Relaxed structures: Cmcm SrSn(010) on P63/mmc RhTe(10-10)

4 cells of SrSn(010) on 4 of RhTe(10-10), with [101] along [1-21-3]; the film is strained by +3.5% and −3.5% in the plane and +0.3% along its normal. The learned potential PET-MAD placed the film on the substrate, for up to three pairs of terminations. DFT then relaxed up to 6 Å on each side of the interface, with the rest of the substrate held and the rest of the film rigid, and the same atoms of each slab alone.

The strained slab of Cmcm SrSn(010) alone (16 Sn and 16 Sr atoms), relaxed in r2SCAN+rVV10:
32
Lattice="4.0058 5.6933 0 -12.0173 5.6933 0 0 0 22.4" pbc="T T F"
Sr -0.468 3.54 6.655
Sr -6.476 6.387 6.655
Sr -1.469 7.81 6.655
Sr -7.478 10.657 6.655
Sn -3.474 4.965 7.152
Sn 1.533 6.388 7.152
Sn -9.483 7.811 7.152
Sn -4.476 9.235 7.152
Sn -2.976 2.83 9.13
Sn 2.031 4.253 9.13
Sn -8.985 5.677 9.13
Sn -3.977 7.1 9.13
Sr 0.03 1.403 9.856
Sr -5.979 4.25 9.856
Sr -0.972 5.673 9.856
Sr -6.98 8.52 9.856
Sr -2.974 2.818 12.548
Sr 2.034 4.242 12.548
Sr -8.982 5.665 12.548
Sr -3.975 7.088 12.548
Sn 0.03 1.401 13.268
Sn -5.979 4.247 13.268
Sn -0.971 5.671 13.268
Sn -6.98 8.517 13.268
Sn -0.468 3.534 15.246
Sn -6.476 6.381 15.246
Sn -1.469 7.804 15.246
Sn -7.478 10.651 15.246
Sr -3.47 4.956 15.745
Sr 1.537 6.38 15.745
Sr -9.479 7.803 15.745
Sr -4.472 9.226 15.745
